Relaxed structures: Fm-3m Al(110) on Cmcm ScSi(010)

4 cells of Al(110) on 3 of ScSi(010), with [001] along [100]; the film is strained by +0.2% and −2.3% in the plane and +1.1% along its normal. The learned potential PET-MAD placed the film on the substrate, for up to three pairs of terminations. DFT then relaxed up to 6 Å on each side of the interface, with the rest of the substrate held and the rest of the film rigid, and the same atoms of each slab alone.

The interface (Al36Sc18Si18), relaxed in r2SCAN+rVV10:
72
Lattice="0 3.986 0 -10.9886 0 0 0 0 40.32" pbc="T T F"
Sc -10.08 0.004 7.38
Sc -6.417 0.004 7.38
Sc -2.754 0.004 7.38
Si -8.247 1.996 7.831
Si -4.584 1.996 7.831
Si -0.921 1.996 7.831
Si -10.079 1.994 9.422
Si -6.416 1.994 9.422
Si -2.753 1.994 9.422
Sc -8.247 0 10.018
Sc -4.584 0 10.018
Sc -0.921 0 10.018
Sc -10.073 1.993 12.175
Sc -6.41 1.993 12.175
Sc -2.747 1.993 12.175
Si -8.241 0 12.754
Si -4.579 0 12.754
Si -0.916 0 12.754
Si -10.073 0 14.348
Si -6.41 0 14.348
Si -2.747 0 14.348
Sc -8.241 1.993 14.927
Sc -4.579 1.993 14.927
Sc -0.916 1.993 14.927
Sc -6.427 0.001 17.099
Sc -2.73 0.001 17.099
Sc -10.072 0.001 17.18
Si -4.578 1.994 17.611
Si -8.275 1.994 17.692
Si -0.881 1.994 17.691
Si -6.377 1.994 19.154
Si -2.779 1.994 19.153
Si -10.072 1.994 19.408
Sc -8.136 0.001 19.934
Sc -4.577 0.001 19.886
Sc -1.021 0.001 19.933
Al -6.014 1.994 21.648
Al -3.135 1.994 21.647
Al -8.744 1.994 21.89
Al -0.404 1.994 21.888
Al -7.32 0.001 23.048
Al -4.574 0.001 22.983
Al -1.828 0.001 23.048
Al -10.068 0.001 23.128
Al -5.931 1.994 24.483
Al -3.216 1.994 24.482
Al -8.674 1.994 24.618
Al -0.473 1.994 24.617
Al -10.068 0.001 25.988
Al -7.299 0.001 25.967
Al -4.574 0.001 25.951
Al -1.848 0.001 25.967
Al -8.695 1.994 27.436
Al -5.947 1.994 27.436
Al -3.2 1.994 27.436
Al -0.453 1.994 27.436
Al -10.068 0 28.887
Al -7.321 0 28.887
Al -4.574 0 28.887
Al -1.826 0 28.887
Al -8.694 1.994 30.269
Al -5.947 1.994 30.269
Al -3.199 1.994 30.269
Al -0.452 1.994 30.269
Al -10.069 0.001 31.746
Al -7.321 0.001 31.746
Al -4.574 0.001 31.746
Al -1.827 0.001 31.746
Al -8.695 1.996 33.086
Al -5.948 1.996 33.086
Al -3.201 1.996 33.086
Al -0.454 1.996 33.086

The strained slab of Fm-3m Al(110) alone (Al36), relaxed in r2SCAN+rVV10:
36
Lattice="0 3.986 0 -10.9886 0 0 0 0 25.6" pbc="T T F"
Al -8.691 1.995 7.16
Al -5.944 1.995 7.16
Al -3.197 1.995 7.16
Al -0.45 1.995 7.16
Al -10.065 0.002 8.465
Al -7.318 0.002 8.466
Al -4.571 0.002 8.466
Al -1.823 0.002 8.466
Al -8.692 1.995 9.927
Al -5.944 1.995 9.927
Al -3.197 1.995 9.927
Al -0.45 1.995 9.927
Al -10.065 0.002 11.326
Al -7.318 0.002 11.326
Al -4.571 0.002 11.326
Al -1.824 0.002 11.326
Al -8.692 1.995 12.793
Al -5.945 1.995 12.793
Al -3.198 1.995 12.793
Al -0.451 1.995 12.793
Al -10.065 0.001 14.244
Al -7.318 0.001 14.244
Al -4.571 0.001 14.244
Al -1.824 0.001 14.244
Al -8.691 1.996 15.626
Al -5.944 1.996 15.626
Al -3.197 1.996 15.626
Al -0.45 1.996 15.626
Al -10.066 0.002 17.103
Al -7.319 0.002 17.103
Al -4.572 0.002 17.103
Al -1.825 0.002 17.103
Al -8.693 1.997 18.443
Al -5.946 1.997 18.443
Al -3.198 1.997 18.443
Al -0.451 1.997 18.443
